Relaxed structures: amorphous W35Ni30P20B15

A learned potential made each cell by melting and quenching, and DFT then relaxed it at 0 K.

A cell of the glass, with its volume free (B15Ni29P19W34), relaxed in r2SCAN:
97
Lattice="10.6397 0 0 0 10.6397 0 0 0 10.6397" pbc="T T T"
W 5.181 4.602 0.028
Ni 5.303 2.113 0.058
P 1.269 2.515 0.297
Ni 7.915 4.707 0.477
W 7.933 8.94 0.454
W 0.155 9.813 0.513
Ni 2.625 0.888 0.591
Ni 9.638 2.817 0.683
W 6.176 6.919 0.987
P 2.436 5.366 1.112
Ni 6.829 0.675 1.279
Ni 3.282 3.369 1.302
W 3.682 7.362 1.375
P 9.82 5.239 1.519
P 4.559 0.799 1.769
Ni 1 3.961 1.937
B 6.322 4.791 1.858
W 10.086 7.734 2.122
W 2.32 9.501 2.123
W 0.231 1.169 2.241
P 8.047 2.21 2.186
W 5.646 9.282 2.381
B 7.582 7.926 2.455
Ni 4.387 5.275 2.646
W 5.61 2.842 2.765
W 8.035 5.786 2.925
B 0.192 9.675 2.938
W 8.545 9.947 2.856
Ni 9.549 3.596 3.038
Ni 1.839 6.437 3.098
W 2.704 1.544 3.162
B 4.043 10.406 3.385
B 6.816 0.725 3.471
B 6.247 4.807 3.599
B 1.223 8.318 3.676
B 8.508 7.77 3.891
W 5.813 7.034 4.019
W 2.592 4.043 4.08
B 10.2 0.2 4.244
Ni 8.749 1.613 4.17
P 0.341 4.751 4.195
W 3.498 8.453 4.241
B 3.501 6.151 4.489
Ni 0.53 2.266 4.584
Ni 10.147 8.747 4.649
Ni 1.457 10.395 4.55
Ni 6.031 9.843 4.78
P 4.115 2.335 4.941
W 7.779 3.956 4.987
Ni 3.84 0.196 5.276
W 5.01 4.537 5.334
W 9.494 6.213 5.323
W 6.34 1.636 5.459
W 1.449 7.145 5.738
Ni 7.992 8.521 5.75
Ni 9.257 0.146 6.042
B 2.782 5.237 5.962
P 5.944 8.148 6.113
P 9.607 2.493 6.165
Ni 6.949 6.199 6.405
P 2.554 9.479 6.411
B 9.82 8.169 6.521
W 0.811 4.304 6.557
W 4.168 6.782 6.65
P 7.165 10.434 6.979
Ni 4.097 1.686 7.106
P 6.577 3.373 7.095
Ni 0.522 9.487 7.075
B 8.533 7.061 7.22
P 2.09 2.415 7.366
W 8.838 4.541 7.503
W 4.787 9.663 7.519
Ni 5.581 5.112 7.984
Ni 2.2 5.825 7.969
W 8.397 1.658 8.106
W 10.578 6.825 8.06
Ni 2.37 8.201 8.132
W 8.803 9.14 8.35
W 2.191 0.224 8.716
P 10.426 0.171 8.808
W 0.173 2.651 8.798
P 3.681 4.656 8.837
P 4.581 0.942 9.056
Ni 6.913 3.558 9.246
W 7.641 6.356 9.172
P 6.281 8.362 9.246
Ni 6.715 10.591 9.262
Ni 3.1 2.638 9.415
W 4.287 7.015 9.391
B 8.808 3.445 9.598
W 10.435 5.006 9.9
B 7.191 1.793 10.081
Ni 1.684 6.808 10.175
P 9.757 7.554 10.243
P 2.368 8.87 10.271
Ni 8.826 0.683 10.467
W 4.627 9.69 10.568

A cell of the glass, with its volume free (B15Ni31P21W36), relaxed in r2SCAN:
103
Lattice="10.8581 0 0 0 10.8581 0 0 0 10.8581" pbc="T T T"
W 5.271 3.672 0.174
Ni 1.7 5.65 0.346
Ni 5.227 8.043 0.318
B 0.626 1.149 0.424
W 9.395 8.867 0.431
Ni 5.604 1.182 0.584
W 1.117 8.222 0.62
P 2.799 3.803 0.682
P 7.763 4.176 0.718
W 9.573 2.45 1.093
Ni 3.959 5.853 1.243
P 3.986 10.575 1.225
P 7.695 0.87 1.254
Ni 10.613 4.759 1.317
P 7.175 8.302 1.364
W 6.409 5.86 1.702
Ni 1.86 0.233 1.777
Ni 5.99 10.074 2.225
Ni 9.44 0.139 2.304
B 0.289 1.409 2.333
W 3.871 2.205 2.257
P 2.218 6.929 2.289
Ni 3.815 8.409 2.336
Ni 10.334 6.986 2.388
P 10.792 9.18 2.434
W 6.751 2.894 2.531
B 0.309 3.189 2.539
B 4.928 4.389 2.55
W 2.128 4.554 2.839
P 8.507 5.967 3.08
Ni 6.102 7.807 3.307
W 8.505 8.885 3.392
P 5.63 1.037 3.656
B 8.231 4.016 3.795
W 3.59 10.684 3.757
W 9.541 2.23 3.913
W 10.439 4.748 3.95
W 4.048 6.063 3.926
W 1.723 2.173 3.994
B 4.57 8.72 4.244
W 0.423 10.696 4.162
Ni 6.557 5.119 4.326
Ni 1.24 6.688 4.257
W 4.487 3.407 4.546
P 8.657 0.13 4.713
Ni 9.489 7.006 4.88
Ni 2.426 8.735 4.906
W 6.487 9.86 4.944
P 0.293 8.505 5.068
W 6.967 1.926 5.358
Ni 5.395 7.382 5.601
W 2.09 4.753 5.73
Ni 8.537 3.919 5.777
P 7.533 7.699 5.77
B 2.909 2.705 5.866
P 10.791 3.272 5.86
P 3.197 6.923 6.075
W 2.835 0.556 6.22
Ni 4.266 9.408 6.244
Ni 0.511 1.305 6.265
P 6.324 4.059 6.305
W 9.283 9.274 6.341
Ni 10.456 5.277 6.54
P 5.488 0.253 6.796
Ni 4.676 2.279 6.943
Ni 4.417 5.13 6.867
W 0.98 7.368 7.055
Ni 6.697 6.096 7.154
B 7.648 2.657 7.518
P 10.119 0.234 7.635
P 2.296 9.397 7.612
W 7.721 0.461 7.704
W 9.008 6.914 7.769
W 2.246 2.987 7.876
W 9.985 2.646 8.126
Ni 8.201 4.484 8.068
W 3.943 7.604 8.273
B 3.499 1.268 8.384
Ni 1.139 5.139 8.367
Ni 5.871 3.902 8.461
B 10.041 4.967 8.478
B 5.444 5.937 8.723
W 1.361 0.524 8.766
P 8.435 9.082 8.762
Ni 10.668 9.07 8.866
Ni 5.319 0.782 9.005
B 4.33 2.722 8.989
Ni 6.587 7.721 9.063
P 5.118 9.35 9.337
W 3.522 4.886 9.41
P 1.983 6.948 9.438
W 7.475 2.301 9.838
Ni 7.186 5.595 9.943
W 10.415 6.508 10.046
B 8.334 7.286 9.992
W 9.62 0.511 10.067
W 0.741 3.168 10.189
Ni 9.318 4.225 10.165
W 2.81 9.554 10.195
W 7.064 10.219 10.35
W 3.035 1.623 10.545
B 5.267 6.126 10.497
B 0.59 10.257 10.675

A cell of the glass, with its volume free (B15Ni29P19W34), relaxed in r2SCAN:
97
Lattice="10.6301 0 0 0 10.6301 0 0 0 10.6301" pbc="T T T"
W 9.111 6.571 0.026
P 7.175 2.157 0.221
W 0.731 4.807 0.37
Ni 6.124 4.094 0.585
B 2.153 6.723 0.714
P 7.707 8.503 0.749
Ni 3.087 3.36 0.787
Ni 6.672 0.122 0.883
P 5.318 6.498 0.959
W 8.743 4.177 1.08
B 0.438 7.035 1.068
P 2.719 1.194 1.223
W 1.495 8.913 1.23
Ni 5.548 8.671 1.273
Ni 8.859 1.487 1.627
W 0.613 2.466 1.621
Ni 9.624 8.549 1.855
Ni 7.347 6.595 2.022
Ni 3.582 7.379 2.025
P 10.434 10.628 2.045
W 5.187 2.229 2.2
B 10.484 4.414 2.478
Ni 9.721 6.238 2.506
P 3.143 4.519 2.585
Ni 1.492 6.004 2.642
P 6.987 3.763 2.855
Ni 7.328 9.054 2.948
P 5.683 10.608 2.906
Ni 2.962 2.279 3.083
W 5.259 5.499 3.2
P 2.795 9.08 3.215
Ni 7.21 1.429 3.635
W 1.465 0.329 3.654
W 9.144 3.151 3.785
Ni 0.561 8.277 3.791
B 6.657 7.173 3.878
P 9.057 7.764 3.935
W 1.17 3.68 4.088
W 5.005 8.559 4.125
B 10.402 5.344 4.199
W 9.309 10.232 4.162
W 8.069 5.537 4.506
P 3.598 6.678 4.804
W 4.734 1.277 4.865
W 3.786 4.203 5.016
B 8.554 1.425 5.117
Ni 1.564 5.962 5.29
Ni 2.518 8.541 5.298
P 2.541 2.206 5.401
Ni 7.498 8.282 5.389
W 6.34 3.447 5.496
W 0.122 1.727 5.615
W 5.746 6.367 5.912
W 6.882 0.082 6.01
Ni 10.045 4.359 5.996
Ni 0.276 9.497 6.012
P 4.347 9.813 6.057
Ni 2.402 0.323 6.274
B 9.182 0.308 6.328
W 9.675 6.92 6.358
P 1.276 7.578 6.841
Ni 1.654 3.895 6.889
B 5.95 1.809 6.988
W 8.411 2.501 7.039
B 4.983 4.555 6.977
Ni 7.816 5.101 7.022
B 7.486 7.17 7.172
Ni 3.961 2.626 7.266
W 3.44 6.23 7.398
W 8.655 9.18 7.53
B 0.003 2.839 7.634
W 5.714 8.58 7.572
W 2.805 9.082 7.895
W 0.148 0.587 7.962
P 2.83 1.011 8.372
B 4.175 4.444 8.427
W 6.229 3.435 8.495
B 9.415 7.231 8.544
W 9.906 4.884 8.571
B 1.512 4.995 8.561
W 6.804 0.73 8.751
Ni 7.353 7.634 9.195
W 1.602 2.86 9.346
W 1.136 7.056 9.313
P 8.936 0.088 9.452
P 7.498 5.281 9.488
Ni 5.348 5.856 9.495
W 9.375 2.446 9.637
P 1.22 9.517 9.552
Ni 2.98 5.233 9.846
Ni 9.799 8.824 9.864
P 5.254 9.755 9.87
B 4.459 3.808 9.966
W 3.778 7.757 9.983
W 4.728 1.654 10.305
Ni 3.126 10.347 10.253
Ni 0.216 0.521 10.61

A cell of the glass, with its volume free (B15Ni31P21W36), relaxed in r2SCAN:
103
Lattice="10.8356 0 0 0 10.8356 0 0 0 10.8356" pbc="T T T"
B 1.217 4.492 0.216
Ni 2.158 1.406 0.308
B 5.539 2.526 0.306
Ni 3.444 5.692 0.293
W 7.593 8.466 0.41
W 8.71 0.201 0.542
B 6.584 1.082 0.775
W 10.48 8.877 0.853
Ni 2.842 3.505 1.146
W 10.011 4.685 1.105
P 0.525 0.261 1.244
W 7.52 3.188 1.245
Ni 7.568 5.964 1.193
Ni 5.272 4.325 1.348
W 5.228 7.38 1.511
B 0.942 3.449 1.599
Ni 10.172 2.152 1.742
Ni 2.178 7.955 1.815
Ni 1.658 5.487 1.932
W 3.353 10.374 1.887
B 3.334 1.717 2.009
B 0.258 6.886 1.968
W 6.038 9.938 1.991
Ni 5.234 1.622 2.096
P 3.755 5.426 2.549
Ni 7.627 1.142 2.636
P 9.546 7.805 2.786
P 7.448 5.034 3.112
W 1.486 1.385 3.262
Ni 3.876 3.306 3.318
Ni 7.4 7.325 3.34
W 0.675 9.547 3.282
Ni 9.539 5.813 3.425
W 8.688 9.872 3.412
Ni 8.831 3.405 3.469
B 5.659 8.305 3.511
B 2.774 9.092 3.633
W 0.653 3.962 3.713
W 6.325 2.891 3.843
B 4.459 9.562 3.781
B 10.302 0.479 3.913
Ni 1.169 6.733 3.876
B 10.264 2.172 3.997
W 3.752 7.3 4.047
W 4.215 0.909 4.4
W 5.571 5.322 4.573
Ni 2.911 5.04 4.78
W 6.47 10.274 4.8
P 2.511 2.826 5.05
Ni 10.147 7.817 5.001
W 8.568 1.279 5.124
P 1.961 10.822 5.295
P 10.798 5.728 5.409
Ni 1.746 8.582 5.449
B 6.207 1.579 5.535
Ni 10.43 10.163 5.624
Ni 9.788 3.815 5.691
W 5.96 7.736 5.716
W 8.17 6.194 5.786
W 0.476 1.801 5.999
W 7.329 3.699 6.132
W 4.535 3.223 6.296
W 3.928 9.429 6.296
W 8.332 8.866 6.516
Ni 3.579 6.787 6.613
W 1.536 4.369 6.818
Ni 5.121 0.719 6.9
P 0.107 8.49 6.98
Ni 5.792 5.514 7.09
P 9.221 0.237 7.278
P 6.202 9.611 7.441
B 5.069 7.881 7.743
P 3.697 4.904 7.791
P 8.7 5.095 7.785
P 6.379 2.233 7.856
W 8.926 2.495 7.891
W 0.92 10.715 7.912
Ni 1.997 8.174 8.068
P 0.969 6.221 8.207
W 3.133 1.876 8.347
P 0.859 2.481 8.284
W 7.24 7.261 8.417
P 3.368 10.353 8.504
Ni 9.829 8.04 8.819
Ni 7.905 9.874 8.98
Ni 4.584 6.481 9.07
W 10.55 4.352 9.2
W 5.223 3.776 9.352
Ni 2.434 4.181 9.501
P 10.165 10.133 9.606
Ni 7.142 1.824 9.812
Ni 7.975 4.879 9.841
W 5.333 8.924 9.88
Ni 10.74 1.451 9.959
B 3.641 2.657 10.328
W 1.927 9.656 10.441
W 4.571 0.561 10.522
P 9.133 2.776 10.459
P 6.019 5.751 10.535
W 0.93 6.727 10.522
P 9.207 6.748 10.534
B 6.709 10.528 10.569
P 3.32 7.745 10.656

A cell of the glass, with its volume free (B15Ni29P19W34), relaxed in r2SCAN:
97
Lattice="10.672 0 0 0 10.672 0 0 0 10.672" pbc="T T T"
B 2.565 4.458 0.149
P 9.015 3.936 0.245
P 6.033 7.305 0.196
Ni 3.74 1.789 0.3
P 8.215 0.65 0.511
W 10.448 1.688 0.457
W 8.119 6.141 0.638
Ni 3.806 8.721 0.843
Ni 6.098 9.52 1.04
Ni 7.1 3.784 1.097
P 1.929 7.682 1.057
W 1.463 10.116 1.061
W 4.578 4.18 1.263
Ni 0.075 4.325 1.359
W 6.163 1.52 1.609
W 2.015 2.77 1.749
W 10.238 7.225 1.675
P 8.212 9.224 2.093
W 2.132 5.558 2.204
W 3.936 0.107 2.301
B 4.236 2.36 2.447
P 6.468 5.432 2.405
Ni 6.73 7.632 2.543
Ni 8.815 0.838 2.643
B 4.938 8.684 2.563
B 10.487 2.829 2.658
Ni 4.554 6.493 2.663
Ni 10.155 9.399 3.042
Ni 2.908 8.302 3.117
W 0.75 0.881 3.33
Ni 6.326 3.556 3.401
W 6.418 10.188 3.538
B 7.332 1.767 3.604
W 10.274 5.331 3.651
P 2.895 1.772 3.919
W 3.733 4.046 3.961
P 9.46 7.568 4.044
Ni 9.173 2.765 4.195
B 3.25 6.397 4.225
B 1.619 5.692 4.367
P 1.274 9.247 4.37
W 5.253 1.629 4.602
W 1.202 3.381 4.619
W 5.04 8.151 4.717
Ni 7.72 8.587 4.89
W 3.497 10.246 4.899
B 7.271 2.845 5.151
Ni 5.077 5.61 5.264
B 5.733 3.695 5.389
Ni 0.55 7.272 5.356
W 8.07 0.726 5.522
P 8.845 4.517 5.46
P 10.471 1.499 5.671
Ni 2.755 7.891 5.695
Ni 2.633 5.434 5.973
P 6.617 7.078 6.126
W 8.937 6.76 6.312
Ni 1.248 10.573 6.267
Ni 0.138 4.895 6.433
B 4.416 0.987 6.644
W 3.908 3.25 6.716
W 5.948 10.015 6.655
Ni 8.997 2.939 6.944
P 10.536 8.919 6.9
W 6.416 2.081 7.145
W 6.879 4.764 7.051
Ni 8.479 9.369 7.09
B 2.817 1.258 7.227
W 1.242 2.715 7.322
W 4.568 7.091 7.42
W 3.381 9.735 7.528
B 7.836 0.46 7.978
W 10.085 0.759 8.074
W 0.259 6.801 8.082
P 4.785 4.886 8.351
W 2.433 5.14 8.431
B 0.385 4.473 8.501
W 7.388 7.367 8.638
Ni 1.125 9.337 8.64
B 7.228 9.549 8.612
Ni 4.447 1.195 8.681
W 8.963 5.017 8.707
P 2.541 7.588 8.669
B 10.184 2.94 8.836
Ni 1.895 0.914 9.215
W 8.017 2.448 9.322
W 5.196 8.878 9.269
Ni 6.557 0.379 9.746
Ni 6.385 4.756 9.708
Ni 1.305 3.271 9.925
P 9.667 7.346 9.943
P 5.594 2.626 10.061
P 10.327 10.142 10.146
P 3.456 10.427 10.196
W 3.846 6.307 10.427
Ni 1.08 5.948 10.49
Ni 8.306 9.124 10.505

A cell of the glass, with its volume free (B15Ni31P21W36), relaxed in r2SCAN:
103
Lattice="10.8411 0 0 0 10.8411 0 0 0 10.8411" pbc="T T T"
W 7.476 5.295 0.065
P 5.421 0.804 0.188
P 5.079 5.576 0.226
B 8.534 1.972 0.34
W 9.871 3.71 0.293
Ni 3.366 4.292 0.312
Ni 6.033 7.588 0.396
B 7.73 8.996 0.516
Ni 10.211 0.857 0.716
Ni 10.045 6.383 0.72
Ni 3.362 10.629 0.658
Ni 1.307 5.337 0.776
P 4.112 8.633 0.754
Ni 1.374 2.68 0.886
P 1.344 7.582 0.885
W 10.081 9.012 0.899
Ni 5.99 9.837 1.3
Ni 8.088 7.375 1.494
P 3.486 2.6 1.632
P 7.701 3.467 1.608
W 3.52 6.646 1.868
Ni 7.06 1.334 1.958
P 0.334 4.156 2.314
Ni 1.448 9.383 2.31
B 5.448 7.936 2.414
Ni 2.361 0.918 2.529
W 6.205 5.769 2.49
W 8.289 10.023 2.486
P 0.027 0.244 2.718
Ni 2.531 4.284 2.819
W 9.009 5.288 2.793
Ni 3.906 9.252 2.803
B 9.403 7.587 2.89
Ni 4.954 1.873 3.082
W 0.69 6.874 3.1
Ni 0.582 2.291 3.602
P 4.749 4.086 3.612
Ni 5.929 10.34 3.626
W 7.054 3.32 3.902
B 2.633 6.135 3.858
W 7.324 7.916 3.86
Ni 9.171 1.063 3.995
P 3.656 0.167 4.091
B 7.085 1.043 4.091
W 10.135 9.208 4.205
B 7.427 5.63 4.392
W 4.558 7.082 4.396
Ni 3.098 2.39 4.552
P 9.458 3.174 4.578
W 2.317 8.793 4.596
W 0.491 4.674 4.776
W 9.409 6.587 5.081
Ni 3.539 4.783 5.266
P 5.605 9.03 5.266
B 0.459 7.826 5.609
W 7.83 10.231 5.558
W 5.291 1.141 5.662
Ni 2.085 6.606 5.688
P 1.417 2.659 5.882
B 0.655 9.658 5.895
W 2.298 0.348 6.092
Ni 10.26 0.346 6.231
W 8.023 2.058 6.201
Ni 7.286 4.76 6.197
P 5.216 5.852 6.463
B 1.84 4.578 6.607
W 7.07 7.448 6.642
Ni 4.081 8.025 6.736
P 5.894 3.181 6.798
W 9.762 4.021 7.022
W 9.652 8.688 7.069
B 8.946 6.458 7.227
Ni 5.67 9.882 7.165
W 3.488 2.921 7.278
W 0.313 6.202 7.434
W 1.58 8.531 7.494
B 9.801 1.838 7.658
P 3.966 0.37 7.754
W 3.231 5.747 7.855
Ni 8.633 0.289 8.027
W 1.096 1.6 8.135
P 7.406 9.408 8.281
Ni 7.785 5.428 8.388
W 6.061 1.331 8.481
W 5.658 6.942 8.798
B 10.319 2.911 8.932
P 3.425 8.021 8.92
W 8.079 2.936 8.954
W 5.465 4.195 9.03
Ni 2.578 10.283 9.075
B 3.331 4.03 9.215
W 1.177 4.241 9.198
P 10.707 8.424 9.289
P 9.714 5.505 9.51
Ni 0.004 10.556 9.497
B 9.645 1.397 9.62
Ni 1.6 6.952 9.654
W 8.375 7.687 9.701
W 5.125 9.587 9.654
W 3.515 1.944 9.925
W 7.772 0.111 10.407
P 1.528 0.703 10.669
Ni 6.41 2.673 10.807
